Relaxed structures: amorphous Hf50Y43Si7 oxide

A learned potential made each cell by melting and quenching, and DFT then relaxed it at 0 K.

A cell of the glass, with its volume free (Hf18O64Si2Y16), relaxed in r2SCAN+rVV10:
100
Lattice="11.0705 0 0 0 11.0705 0 0 0 11.0705" pbc="T T T"
O 4.762 1.118 0.105
O 0.257 7.162 0.06
O 8.452 8.613 0.272
O 2.65 2.903 0.504
Si 1.667 9.848 0.499
O 9.959 10.631 0.47
O 2.809 8.725 0.607
Hf 7.055 4.36 0.815
O 2.072 0.276 1.032
Hf 10.108 5.614 0.997
Y 6.429 0.149 1.239
O 5.395 9.303 1.171
Y 3.661 4.824 1.316
O 0.612 9.325 1.648
Hf 3.674 1.728 1.745
O 6.939 2.503 1.786
O 5.895 5.612 1.947
Hf 1.512 7.286 1.857
O 8.868 4.356 1.97
Hf 9.366 9.337 2.019
Y 9.146 2.159 2.211
O 0.833 5.388 2.16
O 9.776 7.243 2.177
Hf 5.368 7.6 2.294
O 3.405 6.722 2.49
O 4.375 3.312 2.694
O 7.779 10.364 2.674
Hf 0.894 0.527 2.787
O 0.152 2.425 2.827
O 10.043 0.163 3.012
O 5.065 0.616 2.984
O 2.563 1.402 3.404
O 6.937 7.669 3.531
O 1.197 7.636 3.776
O 4.466 8.619 3.926
Y 5.83 2.456 4.014
Y 0.774 4.016 4.126
Y 8.883 6.757 4.127
O 9.615 8.91 4.073
O 1.483 10.298 4.182
O 8.139 1.958 4.354
Y 3.645 10.732 4.451
O 9.773 4.625 4.808
Y 8.693 10.86 4.772
Y 3.059 6.938 4.871
O 2.527 4.854 5.087
Hf 0.323 8.904 5.175
O 6.662 3.926 5.459
Y 6.051 8.409 5.518
O 4.277 1.594 5.715
Hf 8.6 3.377 5.774
O 1.042 2.563 5.932
O 10.383 7.24 5.874
O 4.934 6.552 6.012
O 7.685 6.809 6.102
O 10.513 10.573 6.083
O 7.368 9.997 6.213
O 1.997 8.379 6.26
O 4.372 9.858 6.434
Y 2.944 3.625 6.86
Hf 6.302 5.378 6.873
Hf 0.232 1.175 7.063
O 9.378 2.066 7.06
Hf 9.363 6.496 7.342
O 1.928 0.019 7.434
Hf 4.231 0.519 7.44
O 8.298 4.649 7.427
O 4.978 4.274 7.943
O 6.056 0.994 8.045
O 10.717 5.29 8.146
Hf 2.296 9.109 8.102
O 2.581 5.234 8.329
Y 7.555 10.553 8.288
O 3.521 2.135 8.522
O 0.753 7.866 8.628
O 6.274 6.396 8.656
O 8.79 7.867 8.702
O 0.482 2.174 8.781
O 3.656 7.815 8.927
O 9.672 10.978 9.024
Y 9.653 3.491 9.156
O 3.67 10.43 9.202
Hf 4.333 5.815 9.368
Hf 1.075 5.973 9.499
O 6.33 9.195 9.452
Y 5.637 2.538 9.577
Y 2.108 1.427 9.961
Y 10.322 8.887 9.963
O 1.207 10.09 10.039
O 7.545 3.447 10.109
Hf 7.279 7.448 10.139
Hf 4.556 9.02 10.376
O 7.645 0.524 10.45
Si 9.272 0.585 10.488
O 10.981 4.629 10.556
O 5.108 4.411 10.739
O 2.718 5.976 10.785
O 5.347 7.149 10.945
O 9.768 2.032 10.984
O 8.266 5.881 11.017

A cell of the glass, with its volume free (Hf18O66Si3Y16), relaxed in r2SCAN+rVV10:
103
Lattice="11.2147 0 0 0 11.2147 0 0 0 11.2147" pbc="T T T"
O 2.693 6.545 0.048
Y 2.528 8.875 0.162
Y 2.976 2.915 0.304
Hf 0.51 6.018 0.254
O 0.448 8.036 0.423
O 6.604 4.962 0.607
O 0.798 1.91 0.723
Y 10.181 9.548 0.894
O 4.103 4.582 1.229
Hf 8.553 5.381 1.22
O 5.222 10.708 1.198
O 1.63 4.583 1.335
O 3.052 1.158 1.746
O 10.448 5.24 1.707
O 1.088 10.469 1.65
Si 1.445 0.833 1.817
O 5.795 2.541 1.771
O 9.463 1.955 1.89
O 5.114 6.631 1.997
O 8.202 7.198 2.02
Hf 2.934 6.139 2.188
O 3.021 8.294 2.222
Hf 5.724 4.399 2.452
Y 0.149 3.506 2.65
Hf 4.921 0.899 2.805
O 7.814 4.238 2.824
Y 5.26 8.718 2.842
O 10.039 8.848 3.011
O 1.16 6.625 3.091
O 0.934 1.457 3.219
Si 8.656 8.018 3.37
Y 1.081 8.869 3.37
Hf 8.508 2.017 3.639
O 7.41 9.047 3.691
O 6.758 0.941 3.769
O 4.269 10.474 3.8
O 3.496 5.652 4.046
O 4.094 2.163 4.164
O 9.82 3.487 4.386
O 9.359 0.525 4.526
O 1.267 3.959 4.509
O 5.824 4.6 4.483
O 8.896 6.937 4.56
O 4.842 7.988 4.923
Y 2.124 1.731 5.033
Y 8.044 4.913 4.957
Hf 1.652 6.086 5.041
O 1.353 10.673 5.067
O 1.801 8.092 5.241
Y 7.567 10.58 5.363
O 7.602 2.74 5.712
Hf 4.806 6.116 5.701
Y 3.451 9.564 5.681
Y 5.445 2.614 5.809
O 9.524 9.426 5.895
Hf 10.763 11.025 5.977
Hf 11.075 3.763 6.064
O 11.094 5.835 6.067
O 0.168 1.749 6.155
O 5.628 0.047 6.255
O 6.85 6.075 6.335
O 2.933 5.996 6.547
Y 9.688 7.455 6.698
O 3.158 1.134 7.037
O 8.664 0.455 7.121
O 4.959 4.374 7.073
O 1.534 3.587 7.167
O 9.508 3.741 7.343
Hf 8.066 2.24 7.733
O 4.954 6.952 7.811
O 4.138 9.626 7.762
O 0.008 11.011 7.911
Hf 4.766 0.382 7.981
O 6.072 1.962 7.979
Hf 6.431 5.511 8.219
O 8.655 6.109 8.228
Y 1.197 1.697 8.347
Y 3.028 4.695 8.329
O 7.38 8.874 8.278
O 10.035 8.42 8.636
O 7.529 3.935 8.926
Hf 5.475 8.59 8.881
Y 9.263 10.525 8.938
Hf 9.698 4.578 9.313
O 10.699 2.712 9.429
O 2.568 2.914 9.502
O 0.384 5.29 9.646
O 4.905 4.739 9.737
Hf 8.505 7.684 9.66
O 5.651 10.618 9.672
O 8.258 1.443 9.79
O 6.581 6.836 9.876
O 3.192 10.77 10.53
Y 6.558 2.926 10.624
O 4.811 1.589 10.672
O 4.578 8.186 10.667
O 10.412 11.192 10.736
O 9.471 6.245 10.769
O 8.52 9.247 10.85
Si 4.715 11.187 10.921
Hf 9.919 1.852 11.066
O 8.921 3.743 11.09
Hf 4.976 6.204 11.137

A cell of the glass, with its volume free (Hf18O63Si3Y14), relaxed in r2SCAN+rVV10:
98
Lattice="10.8854 0 0 0 10.8854 0 0 0 10.8854" pbc="T T T"
O 4.756 2.74 0.013
O 6.873 8.028 0.197
O 0.502 1.93 0.268
Hf 10.426 0.067 0.501
O 8.392 0.065 0.836
Hf 3.922 1.002 0.902
Si 1.424 8.379 0.859
O 8.072 4.317 1.055
O 3.387 4.746 1.098
O 0.363 7.186 1.239
Y 4.802 8.757 1.171
Hf 8.206 8.997 1.479
O 0.985 9.781 1.573
O 2.745 7.904 1.696
O 0.338 4.109 1.791
O 5.65 1.636 2.043
O 8.611 7.111 2.149
O 2.86 2.192 2.182
O 10.24 1.021 2.268
O 3.73 10.429 2.313
Hf 0.867 2.331 2.389
Y 1.63 5.747 2.454
O 6.51 9.299 2.514
Y 4.659 3.594 2.727
Hf 8.201 5.227 2.777
O 6.173 5.511 2.75
O 9.331 9.408 3.191
Hf 2.348 9.298 3.448
Y 5.771 0.266 3.737
O 10.289 5.569 3.739
O 1.164 7.613 3.931
O 4.226 8.391 3.861
O 2.808 4.508 4.03
Y 6.258 7.472 3.968
Hf 9.92 7.665 4.061
O 10.88 2.52 4.222
O 8.25 3.809 4.19
Y 9.71 0.476 4.332
O 1.07 10.821 4.255
O 5.359 2.648 4.701
O 8.166 6.733 4.709
O 7.558 0.941 4.894
Hf 10.119 4.109 5.173
O 2.613 2.147 5.304
O 6.453 9.465 5.265
O 4.294 0.195 5.48
Si 2.533 3.774 5.468
O 2.574 9.314 5.461
Hf 7.126 3.044 5.703
O 10.202 8.425 5.843
O 5.523 7.071 5.964
Hf 4.541 8.906 5.977
Hf 1.859 0.323 6.106
O 1.091 4.18 6.082
Hf 4.403 1.929 6.516
O 9.034 2.852 6.456
Y 1.407 7.75 6.491
O 3.751 3.933 6.573
O 6.652 4.639 6.739
O 9.172 0.151 6.795
O 9.848 5.392 6.768
Hf 7.161 10.622 6.788
Y 7.865 6.523 6.941
O 6.308 1.68 7.136
O 0.607 1.437 7.203
O 3.492 7.992 7.413
O 2.201 5.925 7.529
O 1.274 9.749 7.542
Y 4.501 5.913 7.627
O 7.865 8.717 7.61
O 5.312 9.836 7.704
O 3.1 1.007 7.814
Hf 0.534 5.123 8.05
Hf 9.541 1.784 8.071
Y 9.985 9.433 8.078
O 10.754 7.28 8.285
O 6.415 6.863 8.656
O 10.873 3.225 8.754
Y 3.112 9.594 8.958
O 7.443 10.75 8.986
Hf 1.539 1.758 9.152
Hf 6.382 8.878 9.189
O 10.556 0.408 9.35
O 2.592 3.419 9.606
O 8.494 2.479 9.66
O 4.777 5.036 9.716
O 8.824 5.861 9.874
O 4.521 8.316 9.97
O 0.551 5.378 10.08
Hf 10.364 7.05 10.222
O 1.49 8.47 10.158
O 2.555 0.448 10.366
Si 3.786 4.039 10.538
Y 6.776 5.809 10.546
Y 6.937 1.292 10.652
O 9.651 8.968 10.687
Y 9.963 3.82 10.784
O 5.29 10.634 10.845

A cell of the glass, with its volume free (Hf18O64Si2Y16), relaxed in r2SCAN+rVV10:
100
Lattice="11.0372 0 0 0 11.0372 0 0 0 11.0372" pbc="T T T"
Y 0.689 5.004 0.074
Hf 6.917 0.195 0.34
O 6.849 4.875 0.307
Si 3.649 6.959 0.33
O 0.504 10 0.5
O 8.807 7.392 0.575
Y 6.639 7.32 0.868
O 2.739 5.831 0.993
O 10.601 1.375 1.143
O 8.554 10.402 1.172
O 6.899 1.969 1.416
O 9.267 4.128 1.384
O 4.44 7.922 1.369
Y 1.081 8.194 1.378
Y 1.72 0.593 1.496
O 5.243 10.681 1.509
O 1.05 3.683 1.949
Hf 3.352 3.938 1.906
O 0.31 6.19 2.118
Hf 7.194 3.937 2.185
O 3.131 2.038 2.423
Hf 10.227 2.71 2.518
O 5.216 3.801 2.546
O 2.521 9.654 2.571
Y 9.299 6.643 2.656
Y 5.161 1.466 2.819
O 6.692 8.632 2.8
O 7.231 5.861 2.884
Hf 4.698 9.227 2.997
O 10.853 8.78 3.114
Y 8.691 9.75 3.308
O 8.486 3.071 3.6
O 2.86 5.108 3.598
O 0.652 0.694 3.664
Hf 0.807 5.036 3.699
O 4.653 7.535 4.089
O 7.771 0.27 4.301
O 0.103 3.153 4.324
Hf 1.224 9.813 4.345
O 4.825 10.709 4.293
O 9.929 5.412 4.361
O 8.624 7.845 4.472
Y 6.612 6.962 4.738
O 5.553 2.089 4.772
O 1.171 6.416 5.082
Hf 3.268 6.483 5.109
O 2.626 8.547 5.226
Hf 1.313 1.846 5.413
O 2.308 0.149 5.519
O 5.089 5.311 5.501
Hf 6.353 0.291 5.612
O 10.793 9.455 5.748
Y 9.126 3.67 5.77
Y 10.245 7.22 5.823
O 2.921 3.146 5.868
Hf 5.082 3.385 6.179
O 5.893 9.371 6.217
O 8.422 5.729 6.5
O 7.075 3.01 6.594
Y 3.665 9.872 6.619
O 11.034 1.045 6.701
O 0.394 3.758 6.885
O 2.901 6.226 7.071
O 7.669 0.017 7.268
O 5.192 1.303 7.269
Hf 2.297 4.291 7.621
Hf 10.932 10.099 7.705
O 10.792 7.793 7.919
Si 7.886 6.026 8.011
O 1.743 9.632 7.953
O 9.018 2.773 8.105
O 4.287 3.866 8.144
Hf 7.221 1.704 8.227
O 7.947 7.65 8.212
O 6.44 5.476 8.33
Hf 11.031 2.369 8.425
Y 6.598 9.392 8.357
O 2.039 2.462 8.547
O 4.405 9.101 8.537
Y 1.862 7.473 8.646
O 0.004 0.536 9.204
O 8.976 5.602 9.184
O 1.833 5.303 9.273
O 9.513 9.569 9.345
Y 3.997 1.847 9.372
O 5.809 0.345 9.647
O 6.406 2.946 9.591
Hf 9.569 7.591 9.717
Hf 5.361 4.623 9.817
O 8.334 1.151 10.13
O 10.72 3.398 10.114
Y 8.556 3.603 10.294
O 4.865 6.508 10.43
O 0.288 7.135 10.506
Y 4.235 9.762 10.581
O 2.704 8.065 10.653
O 6.518 9.14 10.664
O 3.054 0.505 10.782
Hf 9.975 10.99 10.826
O 3.946 3.597 10.972

A cell of the glass, with its volume free (Hf18O66Si3Y16), relaxed in r2SCAN+rVV10:
103
Lattice="11.0482 0 0 0 11.0482 0 0 0 11.0482" pbc="T T T"
O 8.298 6.23 0.326
Hf 2.235 8.13 0.32
O 3.636 0.971 0.477
O 5.433 4.697 0.527
O 6.497 0.979 0.663
O 0.486 7.217 0.724
Hf 10.501 2.435 0.822
O 10.827 4.379 0.76
O 10.175 10.31 0.886
O 2.986 6.278 1.039
O 4.068 8.671 1.016
O 6.749 9.263 0.984
Hf 4.991 10.538 0.992
Hf 8.175 10.754 1.121
Y 6.835 3.009 1.437
Y 5.188 6.859 1.572
Y 1.864 0.506 1.8
O 8.792 1.592 1.899
O 1.601 9.328 1.882
Si 8.414 6.166 1.977
Y 1.011 5.603 2.233
O 7.982 4.645 2.402
O 9.829 6.65 2.537
O 0.198 1.771 2.558
Y 10.661 8.738 2.592
O 3.735 10.615 2.607
O 2.667 4.014 2.661
O 7.25 7.09 2.734
O 5.141 2.709 2.953
O 8.714 9.966 3.02
O 6.141 10.784 3.061
O 5.066 5.306 3.233
Si 4.151 3.998 3.316
O 2.619 1.471 3.695
Y 2.949 8.905 3.704
Hf 9.869 0.802 3.802
O 0.267 4.27 3.79
O 1.338 7.241 3.82
Hf 6.941 8.978 3.765
Hf 4.586 0.854 3.905
O 4.993 7.996 3.856
O 0.237 10.425 4.136
Y 6.955 4.936 4.404
O 8.518 2.766 4.506
Hf 1.783 3.051 4.49
O 3.717 3.743 4.871
O 0.072 1.88 5.128
O 8.37 8.308 5.228
Hf 10.079 3.831 5.277
O 3.606 10.736 5.263
O 8.904 5.402 5.368
O 8.612 0.346 5.457
O 5.7 1.126 5.586
O 6.166 9.451 5.644
O 2.968 8.321 5.815
Y 1.503 6.646 5.933
O 6.306 3.635 5.956
O 6.489 6.404 6.004
Hf 4.809 7.51 6
Y 1.433 0.231 6.147
Hf 7.431 1.985 6.073
O 0.924 4.442 6.22
O 2.333 2.286 6.43
O 3.628 5.961 6.559
Hf 8.123 9.77 6.591
Hf 8.293 6.615 6.852
Hf 4.893 10.807 6.938
Y 4.322 3.619 7.047
O 10.316 7.064 7.033
O 9.876 3.02 7.124
O 1.156 8.551 7.378
O 10.036 9.88 7.467
O 4.838 8.66 7.75
O 2.997 10.655 7.727
O 6.825 10.825 7.734
Hf 0.936 3.118 7.84
Si 10.659 8.418 7.877
O 7.593 2.354 7.994
O 7.877 8.227 7.965
O 0.779 1.116 8.235
O 4.743 1.536 8.152
Hf 2.877 8.733 8.369
O 8.256 5.413 8.592
O 5.176 4.722 8.806
Hf 9.017 3.415 8.919
O 2.594 3.437 8.981
O 10.861 4.383 9.087
Y 2.858 0.999 9.51
Y 6.561 1.165 9.486
O 2.644 7.077 9.526
O 10.485 8.257 9.459
Y 6.62 8.913 9.662
Y 10.511 10.845 9.788
O 5.095 10.429 9.944
Hf 6.632 5.294 10.001
O 2.068 9.699 9.988
O 9.587 1.887 10.1
O 8.201 10.568 10.108
Y 3.503 5.117 10.189
Y 10.297 6.174 10.344
O 7.515 3.453 10.426
O 5.751 7.038 10.383
O 0.929 1.359 11.004

A cell of the glass, with its volume free (Hf19O66Si2Y16), relaxed in r2SCAN+rVV10:
103
Lattice="11.3915 0 0 0 11.3915 0 0 0 11.3915" pbc="T T T"
O 8.484 5.063 0.187
O 1.928 7.593 0.158
O 9.752 10.597 0.217
O 4.916 0.794 0.393
Y 2.885 1.457 0.363
O 6.746 2.785 0.434
O 0.392 5.508 0.406
Hf 0.195 3.507 0.536
O 4.371 8.753 0.465
O 0.227 1.393 0.699
Hf 6.709 0.806 1.213
O 3.803 5.578 1.215
O 6.379 7.305 1.327
Hf 2.437 9.249 1.29
O 0.571 10.043 1.252
O 7.051 10.138 1.31
O 1.99 3.59 1.351
Hf 8.253 3.483 1.508
Hf 8.158 6.607 1.525
Hf 1.993 6.033 1.576
O 10.185 7.148 1.825
O 8.582 1.506 1.927
O 10.262 3.604 1.957
Y 10.357 0.073 2.181
Hf 5.524 9.01 2.275
O 3.788 10.124 2.536
O 2.492 1.333 2.604
O 1.915 7.757 2.724
O 8.151 4.939 2.881
O 6.083 1.209 3.073
Si 9.88 7.837 3.247
O 10.352 9.346 3.346
Hf 2.078 3.113 3.371
O 8.265 7.644 3.398
O 1.312 5.176 3.453
O 4.925 7.764 3.674
Y 4.134 0.521 3.772
Y 10.494 4.574 3.928
O 6.033 10.153 4.115
O 9.516 0.27 4.374
O 0.367 2.812 4.359
O 10.481 6.853 4.409
O 3.669 2.934 4.459
Y 7.399 0.691 4.808
Y 1.342 7.129 4.767
O 0.769 10.986 4.916
Hf 4.911 8.876 5.3
Hf 10.36 10.044 5.3
O 6.842 2.709 5.532
Y 8.276 6.712 5.609
O 3.85 10.69 5.55
O 2.942 8.267 5.716
Y 4.986 3.99 5.855
Y 0.024 1.414 6.004
O 9.564 4.718 5.961
O 6.527 7.825 6.05
O 9.027 8.749 6.223
O 0.408 8.766 6.213
Hf 2.083 10.197 6.362
O 9.342 1.946 6.713
O 6.813 5.194 6.69
O 4.235 5.93 6.804
O 1.072 6.028 6.77
O 7.391 11.099 6.865
O 1.938 0.714 7.028
Hf 8.051 3.502 6.968
O 10.383 11.003 7.089
O 4.449 2.829 7.476
O 5.124 8.864 7.525
Hf 7.183 9.244 7.642
O 0.479 2.8 7.715
Y 2.643 7.251 7.704
Y 11.003 4.894 7.87
Hf 5.73 6.676 7.858
O 7.941 7.314 8.102
Y 10.46 8.714 8.054
Hf 8.744 0.613 8.192
O 2.407 9.391 8.189
Hf 3.182 1.651 8.356
O 7.461 2.206 8.425
O 8.927 4.537 8.57
O 4.5 0.329 8.881
O 8.774 9.972 8.876
Si 0.156 2.147 9.169
O 10.489 6.7 9.188
O 4.164 7.206 9.237
O 10.389 1.037 9.413
O 6.396 5.807 9.638
O 6.452 9.183 9.637
Y 4.177 9.673 9.613
O 1.442 1.311 9.726
Hf 8.404 6.077 9.68
O 0.053 9.315 9.838
Y 5.813 1.984 9.889
O 11.225 3.533 9.957
O 3.674 2.648 10.087
O 7.401 0.373 10.499
Hf 0.328 11.016 10.811
Hf 7.988 9.859 10.85
O 8.66 7.711 11.108
O 2.426 10.679 11.081
Y 4.902 6.652 11.204
Y 11.122 7.605 11.197
